Relaxed structures from a DFT study of an adlayer of HCOO on Mo(111)

They can include metastable forms and reference structures, such as a clean host or a free molecule. Learned potentials proposed many of the starting structures, and made any amorphous part.

A slab (C6H6Mo84O12), relaxed in rev-vdW-DF2 with the first 42 atoms held:
108
Lattice="11.7814 0 0 -5.8907 10.203 0 0 0 27.5" pbc="T T F"
Mo 9.257 0.486 6
Mo 1.683 1.943 6
Mo 5.891 3.401 6
Mo -1.683 4.859 6
Mo 2.525 6.316 6
Mo 6.732 7.774 6
Mo -0.841 9.231 6
Mo 6.732 0.972 6.909
Mo -0.841 2.429 6.909
Mo 3.366 3.887 6.909
Mo 7.574 5.344 6.909
Mo 0 6.802 6.909
Mo 4.208 8.26 6.909
Mo -3.366 9.717 6.909
Mo 0 0 7.818
Mo 4.208 1.458 7.818
Mo 8.415 2.915 7.818
Mo 0.842 4.373 7.818
Mo 5.049 5.83 7.818
Mo -2.525 7.288 7.818
Mo 1.683 8.745 7.818
Mo 9.257 0.486 8.727
Mo 1.683 1.943 8.727
Mo 5.891 3.401 8.727
Mo -1.683 4.859 8.727
Mo 2.525 6.316 8.727
Mo 6.732 7.774 8.727
Mo -0.841 9.231 8.727
Mo 6.732 0.972 9.636
Mo -0.841 2.429 9.636
Mo 3.366 3.887 9.636
Mo 7.574 5.344 9.636
Mo 0 6.802 9.636
Mo 4.208 8.26 9.636
Mo -3.366 9.717 9.636
Mo 0 0 10.545
Mo 4.208 1.458 10.545
Mo 8.415 2.915 10.545
Mo 0.842 4.373 10.545
Mo 5.049 5.83 10.545
Mo -2.525 7.288 10.545
Mo 1.683 8.745 10.545
Mo 9.253 0.487 11.471
Mo 1.682 1.94 11.467
Mo 5.891 3.399 11.472
Mo -1.685 4.852 11.469
Mo 2.528 6.312 11.468
Mo 6.728 7.775 11.467
Mo -0.84 9.231 11.467
Mo 6.728 0.971 12.36
Mo -0.853 2.417 12.355
Mo 3.36 3.879 12.355
Mo 7.559 5.344 12.353
Mo 0.005 6.795 12.381
Mo 4.203 8.248 12.355
Mo -3.375 9.72 12.377
Mo 11.76 0.001 13.304
Mo 4.211 1.459 13.299
Mo 8.411 2.908 13.314
Mo 0.842 4.346 13.29
Mo 5.05 5.826 13.3
Mo -2.538 7.281 13.285
Mo 1.693 8.748 13.292
Mo 9.242 0.472 14.2
Mo 1.677 1.954 14.205
Mo 5.897 3.394 14.197
Mo -1.703 4.833 14.171
Mo 2.552 6.292 14.188
Mo 6.718 7.776 14.195
Mo -0.848 9.241 14.196
Mo -0.002 6.795 14.989
Mo -3.381 9.716 15.024
Mo 6.731 0.959 15.085
Mo -0.859 2.417 15.076
Mo 3.345 3.879 15.08
Mo 7.563 5.358 15.063
Mo 4.207 8.235 15.082
Mo 4.142 1.383 15.837
Mo 0.792 4.44 15.844
Mo -2.527 7.352 15.815
Mo 1.614 8.64 15.845
Mo 11.78 0 15.858
Mo 8.373 2.924 15.868
Mo 5.026 5.813 15.861
O -0.405 3.04 17.15
O 7.047 0.209 17.152
O 3.972 4.347 17.161
O 7.836 4.689 17.164
O 4.744 8.793 17.159
O 1.204 5.387 17.726
O 1.777 7.593 17.718
O 0.256 0.994 17.792
O 8.403 1.88 17.781
O 4.363 2.235 17.794
O -2.746 6.485 17.769
O 5.442 6.753 17.778
C 7.863 0.764 17.978
C 0.112 2.219 18.002
C 4.406 3.477 17.999
C 8.546 5.352 18.009
C 5.336 7.988 17.975
C 1.679 6.444 18.235
H 8.087 0.205 18.904
H 4.837 3.858 18.942
H 5.755 8.434 18.894
H 0.437 2.651 18.965
H 8.724 4.881 18.991
H 2.038 6.355 19.282

A slab (C6H6Mo84O12), relaxed in rev-vdW-DF2 with the first 42 atoms held:
108
Lattice="11.7814 0 0 -5.8907 10.203 0 0 0 27.5" pbc="T T F"
Mo 9.257 0.486 6
Mo 1.683 1.943 6
Mo 5.891 3.401 6
Mo -1.683 4.859 6
Mo 2.525 6.316 6
Mo 6.732 7.774 6
Mo -0.841 9.231 6
Mo 6.732 0.972 6.909
Mo -0.841 2.429 6.909
Mo 3.366 3.887 6.909
Mo 7.574 5.344 6.909
Mo 0 6.802 6.909
Mo 4.208 8.26 6.909
Mo -3.366 9.717 6.909
Mo 0 0 7.818
Mo 4.208 1.458 7.818
Mo 8.415 2.915 7.818
Mo 0.842 4.373 7.818
Mo 5.049 5.83 7.818
Mo -2.525 7.288 7.818
Mo 1.683 8.745 7.818
Mo 9.257 0.486 8.727
Mo 1.683 1.943 8.727
Mo 5.891 3.401 8.727
Mo -1.683 4.859 8.727
Mo 2.525 6.316 8.727
Mo 6.732 7.774 8.727
Mo -0.841 9.231 8.727
Mo 6.732 0.972 9.636
Mo -0.841 2.429 9.636
Mo 3.366 3.887 9.636
Mo 7.574 5.344 9.636
Mo 0 6.802 9.636
Mo 4.208 8.26 9.636
Mo -3.366 9.717 9.636
Mo 0 0 10.545
Mo 4.208 1.458 10.545
Mo 8.415 2.915 10.545
Mo 0.842 4.373 10.545
Mo 5.049 5.83 10.545
Mo -2.525 7.288 10.545
Mo 1.683 8.745 10.545
Mo 9.257 0.484 11.474
Mo 1.68 1.942 11.468
Mo 5.896 3.401 11.468
Mo -1.686 4.862 11.472
Mo 2.519 6.315 11.467
Mo 6.734 7.777 11.47
Mo -0.839 9.231 11.471
Mo 6.729 0.981 12.356
Mo -0.849 2.435 12.365
Mo 3.362 3.883 12.371
Mo 7.574 5.35 12.353
Mo -0.01 6.809 12.361
Mo 4.198 8.25 12.357
Mo -3.374 9.721 12.353
Mo 4.215 1.455 13.294
Mo 8.418 2.919 13.307
Mo 0.822 4.374 13.302
Mo 5.058 5.829 13.29
Mo -2.519 7.294 13.314
Mo 1.675 8.738 13.306
Mo 5.884 10.202 13.31
Mo 9.237 0.481 14.184
Mo 1.682 1.943 14.19
Mo 5.902 3.413 14.205
Mo -1.691 4.863 14.204
Mo 2.519 6.316 14.19
Mo 6.751 7.771 14.186
Mo -0.84 9.237 14.196
Mo 3.354 3.887 15.018
Mo 6.74 0.989 15.078
Mo -0.84 2.43 15.089
Mo 7.581 5.365 15.076
Mo -0.005 6.807 15.097
Mo 4.192 8.229 15.058
Mo -3.377 9.739 15.063
Mo 4.176 1.563 15.83
Mo 4.983 5.783 15.83
Mo 5.855 10.19 15.794
Mo 8.382 2.95 15.862
Mo 0.854 4.375 15.853
Mo -2.561 7.347 15.871
Mo 1.659 8.761 15.855
O 7.038 0.273 17.168
O -0.471 1.666 17.171
O 7.842 4.67 17.163
O 0.383 6.098 17.165
O 4.741 8.78 17.17
O -3.131 9.108 17.186
O 3.948 0.712 17.784
O 8.411 1.931 17.79
O 0.841 3.371 17.804
O -2.603 6.351 17.805
O 5.13 6.655 17.783
O 1.802 7.724 17.769
C 7.862 0.824 17.992
C 0.317 2.254 18.003
C 8.637 5.239 18.005
C 1.262 6.607 17.958
C 5.106 7.89 18.021
C -2.394 9.763 18.014
H 8.075 0.268 18.922
H 8.826 4.699 18.949
H 1.525 6.013 18.851
H 0.52 1.723 18.952
H 5.413 8.246 19.022
H -2.163 9.272 18.976

A slab (C7H7Mo84O14), relaxed in rev-vdW-DF2 with the first 42 atoms held:
112
Lattice="11.7814 0 0 -5.8907 10.203 0 0 0 27.5" pbc="T T F"
Mo 9.257 0.486 6
Mo 1.683 1.943 6
Mo 5.891 3.401 6
Mo -1.683 4.859 6
Mo 2.525 6.316 6
Mo 6.732 7.774 6
Mo -0.841 9.231 6
Mo 6.732 0.972 6.909
Mo -0.841 2.429 6.909
Mo 3.366 3.887 6.909
Mo 7.574 5.344 6.909
Mo 0 6.802 6.909
Mo 4.208 8.26 6.909
Mo -3.366 9.717 6.909
Mo 0 0 7.818
Mo 4.208 1.458 7.818
Mo 8.415 2.915 7.818
Mo 0.842 4.373 7.818
Mo 5.049 5.83 7.818
Mo -2.525 7.288 7.818
Mo 1.683 8.745 7.818
Mo 9.257 0.486 8.727
Mo 1.683 1.943 8.727
Mo 5.891 3.401 8.727
Mo -1.683 4.859 8.727
Mo 2.525 6.316 8.727
Mo 6.732 7.774 8.727
Mo -0.841 9.231 8.727
Mo 6.732 0.972 9.636
Mo -0.841 2.429 9.636
Mo 3.366 3.887 9.636
Mo 7.574 5.344 9.636
Mo 0 6.802 9.636
Mo 4.208 8.26 9.636
Mo -3.366 9.717 9.636
Mo 0 0 10.545
Mo 4.208 1.458 10.545
Mo 8.415 2.915 10.545
Mo 0.842 4.373 10.545
Mo 5.049 5.83 10.545
Mo -2.525 7.288 10.545
Mo 1.683 8.745 10.545
Mo 9.258 0.483 11.47
Mo 1.679 1.937 11.469
Mo 5.894 3.402 11.467
Mo -1.685 4.86 11.472
Mo 2.518 6.313 11.467
Mo 6.736 7.774 11.471
Mo -0.841 9.229 11.471
Mo 3.358 3.877 12.348
Mo 7.573 5.356 12.35
Mo 6.728 0.979 12.351
Mo -0.847 2.434 12.366
Mo -0.01 6.807 12.359
Mo 4.204 8.243 12.36
Mo -3.371 9.704 12.359
Mo 4.205 1.453 13.296
Mo 8.422 2.918 13.306
Mo 0.833 4.369 13.305
Mo 5.045 5.825 13.296
Mo -2.519 7.287 13.326
Mo 1.68 8.74 13.305
Mo 5.883 10.191 13.314
Mo 9.24 0.478 14.173
Mo 1.691 1.938 14.173
Mo 5.89 3.413 14.167
Mo -1.695 4.86 14.209
Mo 2.522 6.299 14.181
Mo 6.762 7.76 14.206
Mo -0.849 9.241 14.191
Mo 6.73 0.994 15.061
Mo -0.842 2.428 15.089
Mo 3.357 3.864 15.062
Mo 7.563 5.358 15.058
Mo -0.006 6.818 15.079
Mo 4.199 8.22 15.068
Mo -3.373 9.696 15.084
Mo 4.176 1.488 15.844
Mo 0.803 4.37 15.848
Mo 5.015 5.835 15.846
Mo 1.649 8.754 15.848
Mo 5.849 10.182 15.789
Mo 8.362 2.93 15.851
Mo -2.495 7.304 15.951
O 7.564 4.572 17.124
O 2.971 0.177 17.163
O 6.976 0.264 17.154
O -0.407 1.672 17.176
O 3.863 4.451 17.156
O 0.34 6.094 17.157
O 4.737 8.821 17.176
O -1.854 8.475 17.7
O 8.391 1.891 17.77
O 4.645 2.437 17.763
O 0.969 3.338 17.773
O -2.779 6.152 17.815
O 5.434 6.772 17.782
O 1.749 7.724 17.776
C -2.132 9.667 17.921
C 7.805 0.806 17.982
C 0.431 2.225 17.978
C 4.459 3.656 17.981
C 8.371 5.095 17.997
C 1.167 6.634 17.984
C 5.284 7.996 18.001
H -1.706 10.182 18.799
H 7.987 0.259 18.925
H 0.679 1.67 18.901
H 4.819 4.104 18.924
H 1.358 6.082 18.921
H 8.475 4.548 18.952
H 5.631 8.415 18.965

A slab (C7H7Mo84O14), relaxed in rev-vdW-DF2 with the first 42 atoms held:
112
Lattice="11.7814 0 0 -5.8907 10.203 0 0 0 27.5" pbc="T T F"
Mo 9.257 0.486 6
Mo 1.683 1.943 6
Mo 5.891 3.401 6
Mo -1.683 4.859 6
Mo 2.525 6.316 6
Mo 6.732 7.774 6
Mo -0.841 9.231 6
Mo 6.732 0.972 6.909
Mo -0.841 2.429 6.909
Mo 3.366 3.887 6.909
Mo 7.574 5.344 6.909
Mo 0 6.802 6.909
Mo 4.208 8.26 6.909
Mo -3.366 9.717 6.909
Mo 0 0 7.818
Mo 4.208 1.458 7.818
Mo 8.415 2.915 7.818
Mo 0.842 4.373 7.818
Mo 5.049 5.83 7.818
Mo -2.525 7.288 7.818
Mo 1.683 8.745 7.818
Mo 9.257 0.486 8.727
Mo 1.683 1.943 8.727
Mo 5.891 3.401 8.727
Mo -1.683 4.859 8.727
Mo 2.525 6.316 8.727
Mo 6.732 7.774 8.727
Mo -0.841 9.231 8.727
Mo 6.732 0.972 9.636
Mo -0.841 2.429 9.636
Mo 3.366 3.887 9.636
Mo 7.574 5.344 9.636
Mo 0 6.802 9.636
Mo 4.208 8.26 9.636
Mo -3.366 9.717 9.636
Mo 0 0 10.545
Mo 4.208 1.458 10.545
Mo 8.415 2.915 10.545
Mo 0.842 4.373 10.545
Mo 5.049 5.83 10.545
Mo -2.525 7.288 10.545
Mo 1.683 8.745 10.545
Mo 9.255 0.482 11.47
Mo 1.682 1.944 11.471
Mo 5.892 3.398 11.464
Mo -1.683 4.859 11.47
Mo 2.519 6.313 11.468
Mo 6.733 7.777 11.47
Mo -0.844 9.229 11.471
Mo 3.359 3.89 12.344
Mo 7.568 5.354 12.346
Mo 6.727 0.972 12.355
Mo -0.841 2.422 12.353
Mo -0.005 6.801 12.36
Mo 4.197 8.252 12.354
Mo -3.373 9.724 12.357
Mo 4.21 1.457 13.307
Mo 8.416 2.908 13.302
Mo 0.834 4.369 13.326
Mo 5.048 5.83 13.291
Mo -2.525 7.294 13.314
Mo 1.672 8.736 13.309
Mo 5.887 10.199 13.312
Mo 9.254 0.476 14.185
Mo 1.687 1.943 14.203
Mo 5.9 3.406 14.165
Mo -1.702 4.863 14.175
Mo 2.521 6.309 14.199
Mo 6.724 7.778 14.191
Mo -0.845 9.228 14.199
Mo 3.358 3.897 15.033
Mo 6.727 0.987 15.076
Mo -0.84 2.416 15.062
Mo 7.57 5.353 15.059
Mo -0.014 6.783 15.094
Mo 4.19 8.235 15.068
Mo -3.374 9.743 15.075
Mo 8.388 2.93 15.845
Mo 5.02 5.805 15.836
Mo 11.735 0.009 15.871
Mo 4.202 1.533 15.856
Mo 0.803 4.358 15.879
Mo -2.578 7.329 15.862
Mo 1.652 8.749 15.851
O 3.954 3.436 17.13
O 7.045 0.271 17.158
O -0.648 3.032 17.178
O 7.793 4.64 17.153
O 0.234 6.126 17.192
O 4.673 8.77 17.17
O -3.16 9.067 17.173
O 4.014 0.589 17.816
O 0.085 1.001 17.809
O 8.459 1.892 17.785
O -2.674 6.334 17.807
O 5.115 6.663 17.805
O 1.65 7.759 17.796
O 1.889 3.944 17.86
C 7.887 0.795 17.98
C 3.046 3.518 18.05
C 8.572 5.219 18.002
C 1.021 6.698 18.029
C 5.09 7.906 18.022
C -2.402 9.671 18.021
C -0.242 2.187 18.058
H 8.098 0.222 18.901
H 8.756 4.681 18.949
H 1.136 6.21 19.012
H 5.444 8.291 18.995
H -2.228 9.156 18.983
H -0.184 2.546 19.1
H 3.35 3.188 19.06

A slab (C7H7Mo84O14), relaxed in rev-vdW-DF2 with the first 42 atoms held:
112
Lattice="11.7814 0 0 -5.8907 10.203 0 0 0 27.5" pbc="T T F"
Mo 9.257 0.486 6
Mo 1.683 1.943 6
Mo 5.891 3.401 6
Mo -1.683 4.859 6
Mo 2.525 6.316 6
Mo 6.732 7.774 6
Mo -0.841 9.231 6
Mo 6.732 0.972 6.909
Mo -0.841 2.429 6.909
Mo 3.366 3.887 6.909
Mo 7.574 5.344 6.909
Mo 0 6.802 6.909
Mo 4.208 8.26 6.909
Mo -3.366 9.717 6.909
Mo 0 0 7.818
Mo 4.208 1.458 7.818
Mo 8.415 2.915 7.818
Mo 0.842 4.373 7.818
Mo 5.049 5.83 7.818
Mo -2.525 7.288 7.818
Mo 1.683 8.745 7.818
Mo 9.257 0.486 8.727
Mo 1.683 1.943 8.727
Mo 5.891 3.401 8.727
Mo -1.683 4.859 8.727
Mo 2.525 6.316 8.727
Mo 6.732 7.774 8.727
Mo -0.841 9.231 8.727
Mo 6.732 0.972 9.636
Mo -0.841 2.429 9.636
Mo 3.366 3.887 9.636
Mo 7.574 5.344 9.636
Mo 0 6.802 9.636
Mo 4.208 8.26 9.636
Mo -3.366 9.717 9.636
Mo 0 0 10.545
Mo 4.208 1.458 10.545
Mo 8.415 2.915 10.545
Mo 0.842 4.373 10.545
Mo 5.049 5.83 10.545
Mo -2.525 7.288 10.545
Mo 1.683 8.745 10.545
Mo 9.256 0.487 11.47
Mo 1.683 1.945 11.47
Mo 5.89 3.402 11.47
Mo -1.683 4.86 11.47
Mo 2.524 6.317 11.47
Mo 6.732 7.775 11.47
Mo -0.842 9.232 11.47
Mo 6.726 0.98 12.354
Mo -0.848 2.438 12.354
Mo 3.36 3.895 12.354
Mo 7.568 5.353 12.354
Mo -0.006 6.81 12.354
Mo 4.202 8.268 12.354
Mo -3.372 9.726 12.354
Mo 0 0.004 13.306
Mo 4.207 1.461 13.306
Mo 8.415 2.919 13.306
Mo 0.841 4.377 13.306
Mo 5.049 5.834 13.306
Mo -2.525 7.292 13.306
Mo 1.683 8.749 13.306
Mo 9.256 0.494 14.186
Mo 1.683 1.951 14.186
Mo 5.89 3.409 14.186
Mo -1.683 4.866 14.186
Mo 2.525 6.324 14.186
Mo 6.732 7.782 14.186
Mo -0.842 9.239 14.186
Mo 6.727 0.988 15.078
Mo -0.847 2.445 15.078
Mo 3.361 3.903 15.079
Mo 7.569 5.36 15.079
Mo -0.005 6.818 15.078
Mo 4.203 8.275 15.079
Mo -3.371 9.733 15.078
Mo 11.753 0.041 15.852
Mo 4.179 1.498 15.852
Mo 8.387 2.956 15.852
Mo 0.814 4.413 15.852
Mo 5.021 5.871 15.852
Mo -2.553 7.329 15.852
Mo 1.655 8.786 15.852
O 7.076 0.29 17.16
O -0.498 1.748 17.16
O 3.712 3.206 17.16
O 7.921 4.663 17.16
O 0.347 6.121 17.16
O 4.555 7.578 17.16
O -3.022 9.036 17.16
O 4.203 0.51 17.802
O 8.412 1.967 17.802
O 0.837 3.425 17.802
O 5.049 4.881 17.801
O -2.524 6.339 17.801
O 1.683 7.797 17.801
O 5.89 9.255 17.802
C 7.894 0.841 17.987
C 0.318 2.3 17.988
C 4.531 3.756 17.986
C 8.741 5.213 17.986
C 1.165 6.672 17.987
C 5.374 8.128 17.986
C -2.207 9.588 17.988
H 8.125 0.272 18.906
H 0.546 1.734 18.909
H 4.763 3.187 18.905
H 8.975 4.643 18.903
H 1.396 6.103 18.906
H 5.609 7.558 18.903
H -1.979 9.022 18.909

A slab (C7H7Mo84O14), relaxed in rev-vdW-DF2 with the first 42 atoms held:
112
Lattice="11.7814 0 0 -5.8907 10.203 0 0 0 27.5" pbc="T T F"
Mo 9.257 0.486 6
Mo 1.683 1.943 6
Mo 5.891 3.401 6
Mo -1.683 4.859 6
Mo 2.525 6.316 6
Mo 6.732 7.774 6
Mo -0.841 9.231 6
Mo 6.732 0.972 6.909
Mo -0.841 2.429 6.909
Mo 3.366 3.887 6.909
Mo 7.574 5.344 6.909
Mo 0 6.802 6.909
Mo 4.208 8.26 6.909
Mo -3.366 9.717 6.909
Mo 0 0 7.818
Mo 4.208 1.458 7.818
Mo 8.415 2.915 7.818
Mo 0.842 4.373 7.818
Mo 5.049 5.83 7.818
Mo -2.525 7.288 7.818
Mo 1.683 8.745 7.818
Mo 9.257 0.486 8.727
Mo 1.683 1.943 8.727
Mo 5.891 3.401 8.727
Mo -1.683 4.859 8.727
Mo 2.525 6.316 8.727
Mo 6.732 7.774 8.727
Mo -0.841 9.231 8.727
Mo 6.732 0.972 9.636
Mo -0.841 2.429 9.636
Mo 3.366 3.887 9.636
Mo 7.574 5.344 9.636
Mo 0 6.802 9.636
Mo 4.208 8.26 9.636
Mo -3.366 9.717 9.636
Mo 0 0 10.545
Mo 4.208 1.458 10.545
Mo 8.415 2.915 10.545
Mo 0.842 4.373 10.545
Mo 5.049 5.83 10.545
Mo -2.525 7.288 10.545
Mo 1.683 8.745 10.545
Mo 9.259 0.483 11.471
Mo 1.683 1.943 11.471
Mo 5.891 3.401 11.47
Mo -1.688 4.854 11.468
Mo 2.526 6.319 11.467
Mo 6.733 7.775 11.472
Mo -0.845 9.231 11.47
Mo 3.366 3.894 12.348
Mo 6.73 0.977 12.366
Mo -0.848 2.417 12.354
Mo 7.566 5.349 12.363
Mo -0.009 6.79 12.353
Mo 4.208 8.27 12.35
Mo -3.377 9.725 12.356
Mo 0.006 0.002 13.324
Mo 4.209 1.458 13.309
Mo 8.411 2.908 13.308
Mo 0.838 4.365 13.293
Mo 5.057 5.835 13.304
Mo -2.533 7.284 13.308
Mo 1.675 8.748 13.306
Mo 9.286 0.485 14.203
Mo 1.676 1.956 14.189
Mo 5.896 3.397 14.195
Mo -1.687 4.849 14.176
Mo 2.533 6.317 14.158
Mo 6.72 7.784 14.208
Mo -0.858 9.228 14.171
Mo 6.731 0.972 15.09
Mo -0.85 2.408 15.076
Mo 3.366 3.914 15.057
Mo 7.564 5.35 15.091
Mo -0.006 6.773 15.06
Mo 4.202 8.276 15.056
Mo -3.371 9.734 15.079
Mo 0.806 4.407 15.839
Mo -2.554 7.295 15.848
Mo 1.654 8.747 15.781
Mo 4.17 1.492 15.853
Mo 8.385 2.915 15.854
Mo 4.995 5.854 15.856
Mo 0.033 0.018 15.951
O -0.423 3.115 17.141
O 4.191 7.503 17.138
O 7.144 0.217 17.183
O 3.583 3.2 17.153
O 7.957 4.639 17.169
O 0.555 7.375 17.165
O -3.03 9.013 17.153
O 0.576 1.192 17.732
O 4.198 0.488 17.791
O 8.506 1.894 17.787
O 4.993 4.828 17.78
O 1.292 5.34 17.761
O -2.398 6.259 17.773
O 5.726 9.013 17.784
C 0.304 2.389 17.94
C 7.97 0.781 17.991
C 4.4 3.745 17.991
C -2.963 5.158 17.974
C 1.122 6.559 17.985
C 5.08 7.965 17.97
C -2.235 9.58 17.991
H 0.687 2.894 18.844
H 8.204 0.236 18.925
H 4.561 3.209 18.943
H 9.056 4.578 18.884
H 1.473 6.983 18.945
H 5.237 7.376 18.892
H -2.038 9.035 18.932

A slab (C9H9Mo84O18), relaxed in rev-vdW-DF2 with the first 42 atoms held:
120
Lattice="11.7814 0 0 -5.8907 10.203 0 0 0 27.5" pbc="T T F"
Mo 9.257 0.486 6
Mo 1.683 1.943 6
Mo 5.891 3.401 6
Mo -1.683 4.859 6
Mo 2.525 6.316 6
Mo 6.732 7.774 6
Mo -0.841 9.231 6
Mo 6.732 0.972 6.909
Mo -0.841 2.429 6.909
Mo 3.366 3.887 6.909
Mo 7.574 5.344 6.909
Mo 0 6.802 6.909
Mo 4.208 8.26 6.909
Mo -3.366 9.717 6.909
Mo 0 0 7.818
Mo 4.208 1.458 7.818
Mo 8.415 2.915 7.818
Mo 0.842 4.373 7.818
Mo 5.049 5.83 7.818
Mo -2.525 7.288 7.818
Mo 1.683 8.745 7.818
Mo 9.257 0.486 8.727
Mo 1.683 1.943 8.727
Mo 5.891 3.401 8.727
Mo -1.683 4.859 8.727
Mo 2.525 6.316 8.727
Mo 6.732 7.774 8.727
Mo -0.841 9.231 8.727
Mo 6.732 0.972 9.636
Mo -0.841 2.429 9.636
Mo 3.366 3.887 9.636
Mo 7.574 5.344 9.636
Mo 0 6.802 9.636
Mo 4.208 8.26 9.636
Mo -3.366 9.717 9.636
Mo 0 0 10.545
Mo 4.208 1.458 10.545
Mo 8.415 2.915 10.545
Mo 0.842 4.373 10.545
Mo 5.049 5.83 10.545
Mo -2.525 7.288 10.545
Mo 1.683 8.745 10.545
Mo 9.245 0.487 11.477
Mo 1.688 1.942 11.455
Mo 5.899 3.392 11.459
Mo -1.7 4.853 11.468
Mo 2.525 6.316 11.456
Mo 6.732 7.763 11.464
Mo -0.84 9.238 11.47
Mo -0.859 2.419 12.345
Mo 3.367 3.878 12.333
Mo 4.194 8.246 12.335
Mo -3.371 9.719 12.347
Mo 6.726 0.983 12.408
Mo 7.559 5.319 12.375
Mo 0.002 6.797 12.356
Mo 4.238 1.451 13.33
Mo 0.824 4.382 13.267
Mo 5.05 5.817 13.3
Mo -2.531 7.279 13.291
Mo 1.664 8.743 13.306
Mo 5.882 10.197 13.274
Mo 8.403 2.892 13.351
Mo 1.651 1.939 14.137
Mo 9.245 0.482 14.196
Mo -1.703 4.825 14.186
Mo 2.534 6.296 14.163
Mo 6.686 7.739 14.165
Mo -0.827 9.26 14.208
Mo 5.908 3.386 14.257
Mo 3.263 3.869 14.996
Mo -3.396 9.73 15.019
Mo -0.756 2.396 15.074
Mo 7.604 5.4 15.134
Mo -0.028 6.775 15.056
Mo 4.182 8.239 15.051
Mo 6.716 0.863 15.299
Mo 0.86 4.444 15.844
Mo -2.56 7.336 15.772
Mo 1.699 8.558 15.848
Mo 5.897 10.179 15.822
Mo 4.126 1.511 15.862
Mo 4.946 5.829 15.883
Mo 8.565 2.842 15.957
O 6.294 4.132 16.268
O 5.893 1.952 17
O -0.081 2.913 17.094
C 6.706 3.04 17.134
O 3.169 3.14 17.064
O -0.88 6.976 17.117
O 4.697 8.867 17.105
O -3.407 9.009 17.122
O 8.243 5.965 17.16
O 1.604 10.181 17.213
O 9.066 1.502 17.67
O 9.231 4.025 17.697
O 5.676 6.926 17.651
O 2.026 7.47 17.692
O 3.666 0.573 17.845
O 0.448 0.862 17.784
O 1.312 5.309 17.758
C 8.449 0.461 17.944
O 4.194 4.954 17.87
C 5.404 8.108 17.897
H -0.316 8.819 17.851
C 0.381 2.1 17.969
C 3.712 3.82 18.023
C -2.85 5.2 17.957
C -0.709 7.818 18.141
C -2.876 9.737 18.053
H 6.752 3.41 18.177
C 1.835 6.351 18.249
H 5.769 8.585 18.823
H 0.731 2.538 18.919
H -2.522 5.657 18.906
H 2.813 10.088 18.85
H 3.717 3.336 19.017
H -3.025 9.387 19.089
H 2.144 6.285 19.311
O -0.98 7.531 19.292

A slab (C9H9Mo84O18), relaxed in rev-vdW-DF2 with the first 42 atoms held:
120
Lattice="11.7814 0 0 -5.8907 10.203 0 0 0 27.5" pbc="T T F"
Mo 9.257 0.486 6
Mo 1.683 1.943 6
Mo 5.891 3.401 6
Mo -1.683 4.859 6
Mo 2.525 6.316 6
Mo 6.732 7.774 6
Mo -0.841 9.231 6
Mo 6.732 0.972 6.909
Mo -0.841 2.429 6.909
Mo 3.366 3.887 6.909
Mo 7.574 5.344 6.909
Mo 0 6.802 6.909
Mo 4.208 8.26 6.909
Mo -3.366 9.717 6.909
Mo 0 0 7.818
Mo 4.208 1.458 7.818
Mo 8.415 2.915 7.818
Mo 0.842 4.373 7.818
Mo 5.049 5.83 7.818
Mo -2.525 7.288 7.818
Mo 1.683 8.745 7.818
Mo 9.257 0.486 8.727
Mo 1.683 1.943 8.727
Mo 5.891 3.401 8.727
Mo -1.683 4.859 8.727
Mo 2.525 6.316 8.727
Mo 6.732 7.774 8.727
Mo -0.841 9.231 8.727
Mo 6.732 0.972 9.636
Mo -0.841 2.429 9.636
Mo 3.366 3.887 9.636
Mo 7.574 5.344 9.636
Mo 0 6.802 9.636
Mo 4.208 8.26 9.636
Mo -3.366 9.717 9.636
Mo 0 0 10.545
Mo 4.208 1.458 10.545
Mo 8.415 2.915 10.545
Mo 0.842 4.373 10.545
Mo 5.049 5.83 10.545
Mo -2.525 7.288 10.545
Mo 1.683 8.745 10.545
Mo 9.252 0.486 11.46
Mo 1.683 1.946 11.46
Mo 5.888 3.399 11.477
Mo -1.694 4.855 11.47
Mo 2.527 6.313 11.471
Mo 6.724 7.758 11.467
Mo -0.846 9.229 11.462
Mo -0.856 2.423 12.344
Mo 4.196 8.248 12.346
Mo -3.364 9.714 12.335
Mo 6.739 0.966 12.363
Mo 3.362 3.889 12.355
Mo 7.562 5.323 12.353
Mo -0.008 6.786 12.354
Mo 4.209 1.454 13.317
Mo 8.401 2.897 13.332
Mo 0.826 4.377 13.295
Mo 5.037 5.812 13.342
Mo -2.536 7.271 13.31
Mo 1.678 8.738 13.29
Mo 5.889 10.199 13.288
Mo 9.258 0.476 14.167
Mo 1.669 1.96 14.161
Mo 5.895 3.405 14.213
Mo -1.71 4.845 14.191
Mo 2.539 6.317 14.194
Mo 6.7 7.729 14.15
Mo -0.841 9.217 14.164
Mo -3.36 9.723 14.999
Mo 6.722 0.957 15.098
Mo -0.856 2.408 15.051
Mo 3.323 3.847 15.076
Mo 7.573 5.326 15.084
Mo -0.031 6.783 15.07
Mo 4.206 8.287 15.066
Mo 0.806 4.391 15.847
Mo 1.685 8.75 15.83
Mo -5.847 10.191 15.817
Mo 4.151 1.391 15.867
Mo 8.447 2.754 15.929
Mo 4.956 5.804 15.942
Mo -2.603 7.308 15.851
O -3.903 9.151 17.048
O 5.923 1.161 17.134
O -0.39 3.039 17.111
O 3.585 3.171 17.137
O 8.146 5.854 17.093
O 0.42 7.516 17.095
O 4.825 8.82 17.1
O 3.361 6.239 17.549
O 9.016 1.38 17.558
O 5.361 4.441 17.665
O 1.462 5.002 17.749
O 5.839 6.91 17.683
O 2.248 9.497 17.716
O 3.3 0.607 17.79
O 0.229 1.006 17.796
O -1.671 7.695 17.827
C 4.519 3.571 17.943
O 8.404 3.792 17.885
C 5.508 8.074 17.921
C 0.088 2.23 17.993
C 8.427 5.03 18.034
C -0.444 7.875 17.983
C -3.339 9.848 17.996
C 8.879 0.258 18.099
C 2.326 5.866 18.135
C 6.195 1.223 18.443
H 6.91 2.033 18.693
H 4.541 3.074 18.93
H -0.063 8.368 18.891
H 5.789 8.554 18.875
H 9.434 0.091 19.044
H 0.381 2.674 18.96
H -3.085 5.468 19.01
H -3.566 9.541 19.031
H 2.112 6.329 19.123
O 5.712 0.496 19.289
